Relaxed structures from a DFT study of TiCl4 adsorbed on a free monolayer of MoS2, with one top S in 16 missing

They can include metastable forms and reference structures, such as a clean host or a free molecule. Learned potentials proposed many of the starting structures, and made any amorphous part.

A slab (Cl4Mo16S31Ti), relaxed in r2SCAN+rVV10 with the first atom held:
52
Lattice="12.6927 0 0 -6.3464 10.9922 0 0 0 24" pbc="T T F"
S 1.587 0.916 5.052
S 6.328 9.176 5.005
S 4.748 0.938 5.109
S 7.91 0.938 5.111
S 11.071 0.919 5.055
S -0.017 3.685 5.082
S 3.166 3.68 5.1
S 6.328 3.68 5.113
S 9.49 3.681 5.099
S -1.606 6.435 5.087
S 1.571 6.434 5.088
S 4.765 6.427 5.063
S 7.892 6.427 5.062
S -3.195 9.2 5.059
S -0.017 9.191 5.102
S 3.16 9.2 5.061
Mo -0.016 1.821 6.608
Mo 3.151 1.841 6.649
Mo -1.61 4.598 6.641
Mo 1.573 4.597 6.642
Mo -3.219 7.364 6.617
Mo -0.018 7.353 6.645
Mo 3.183 7.364 6.619
Mo 6.329 7.404 6.579
Mo -4.826 10.066 6.57
Mo 4.79 10.067 6.572
Mo 9.507 1.843 6.65
Mo 6.329 1.851 6.671
Mo 4.749 4.61 6.656
Mo 7.908 4.61 6.656
Mo -1.617 10.097 6.654
Mo 1.582 10.097 6.656
S 1.524 0.86 8.158
S 4.729 0.93 8.218
S 7.929 0.931 8.22
S 11.135 0.864 8.156
S -0.019 3.66 8.179
S 3.15 3.684 8.207
S 6.329 3.696 8.22
S 9.507 3.686 8.207
S -1.624 6.442 8.183
S 1.588 6.442 8.184
S 4.782 6.509 8.174
S 7.876 6.509 8.174
S -3.28 9.177 8.171
S -0.018 9.177 8.208
S 3.245 9.178 8.172
Cl 6.18 9.953 10.885
Cl 1.219 2.182 11.491
Cl 10.392 1.754 11.552
Ti -0.391 0.816 12.004
Cl 12.387 0.372 14.127

A slab (Cl4Mo16S31Ti), relaxed in r2SCAN+rVV10 with the first atom held:
52
Lattice="12.6927 0 0 -6.3464 10.9922 0 0 0 24" pbc="T T F"
S 1.587 0.916 5.052
S 4.762 0.896 5.101
S 7.92 0.88 5.129
S 11.078 0.854 5.128
S -0.021 3.628 5.089
S 3.18 3.647 5.098
S 6.327 3.639 5.129
S 9.49 3.625 5.121
S -1.61 6.38 5.089
S 1.581 6.388 5.089
S 4.772 6.392 5.149
S 7.884 6.386 5.127
S -3.155 9.129 5.051
S 0.007 9.143 5.098
S 3.181 9.149 5.149
S 6.319 9.123 5.153
Mo -4.73 10.072 6.549
Mo -0.003 1.79 6.641
Mo 3.159 1.809 6.643
Mo 1.573 4.546 6.64
Mo -3.192 7.314 6.64
Mo -0.018 7.302 6.639
Mo -1.595 10.044 6.642
Mo 6.333 1.803 6.678
Mo 9.5 1.794 6.684
Mo 4.739 4.541 6.69
Mo -1.601 4.551 6.651
Mo 7.909 4.55 6.683
Mo 3.149 7.294 6.675
Mo 6.331 7.316 6.727
Mo 1.561 10.045 6.69
Mo 4.759 10.036 6.727
S 1.573 0.848 8.182
S 4.732 0.878 8.207
S 7.91 0.887 8.244
S 11.11 0.912 8.231
S -0.01 3.625 8.196
S 3.135 3.619 8.22
S 6.329 3.627 8.244
S 9.514 3.639 8.222
S -1.607 6.391 8.195
S 1.54 6.364 8.191
S 7.951 6.386 8.229
S -3.22 9.15 8.182
S -0.04 9.117 8.22
S 4.718 6.396 8.258
S 3.156 9.1 8.259
Cl 6.143 9.021 8.545
Ti 4.572 8.098 10.486
Cl 2.774 7.058 11.186
Cl 6.302 7.068 11.34
Cl 4.55 10.108 11.35

A slab (Cl4Mo16S31Ti), relaxed in r2SCAN+rVV10 with the first atom held:
52
Lattice="12.6927 0 0 -6.3464 10.9922 0 0 0 24" pbc="T T F"
S 1.587 0.916 5.052
S 11.083 0.847 5.131
S 4.765 0.885 5.096
S 7.926 0.871 5.123
S -0.017 3.62 5.095
S 3.182 3.641 5.096
S 6.334 3.629 5.123
S 9.498 3.617 5.118
S -1.604 6.368 5.094
S 1.585 6.377 5.092
S 4.776 6.382 5.142
S 7.891 6.375 5.13
S -3.144 9.11 5.052
S 0.014 9.128 5.096
S 3.185 9.138 5.142
S 6.33 9.117 5.176
Mo 3.166 1.804 6.64
Mo 1.579 4.537 6.643
Mo -3.187 7.294 6.649
Mo -0.011 7.291 6.643
Mo -1.586 10.033 6.639
Mo -4.703 10.075 6.555
Mo -0.007 1.785 6.65
Mo 6.338 1.793 6.672
Mo 9.505 1.787 6.681
Mo -1.596 4.54 6.655
Mo 4.747 4.535 6.683
Mo 7.917 4.539 6.681
Mo 3.159 7.286 6.673
Mo 6.334 7.285 6.726
Mo 1.571 10.036 6.683
Mo 4.745 10.036 6.727
S 1.584 0.854 8.184
S 4.739 0.87 8.202
S 7.914 0.878 8.239
S 11.104 0.904 8.233
S -0.005 3.62 8.203
S 3.146 3.612 8.217
S 6.334 3.615 8.239
S 9.517 3.629 8.224
S -1.597 6.378 8.202
S 1.551 6.358 8.196
S 7.952 6.365 8.233
S -3.198 9.137 8.184
S -0.029 9.111 8.216
S 4.721 6.377 8.257
S 3.151 9.092 8.258
Cl 6.193 9.037 8.505
Ti 4.566 8.088 10.536
Cl 2.775 7.033 11.258
Cl 6.364 7.071 11.314
Cl 4.558 10.152 11.318
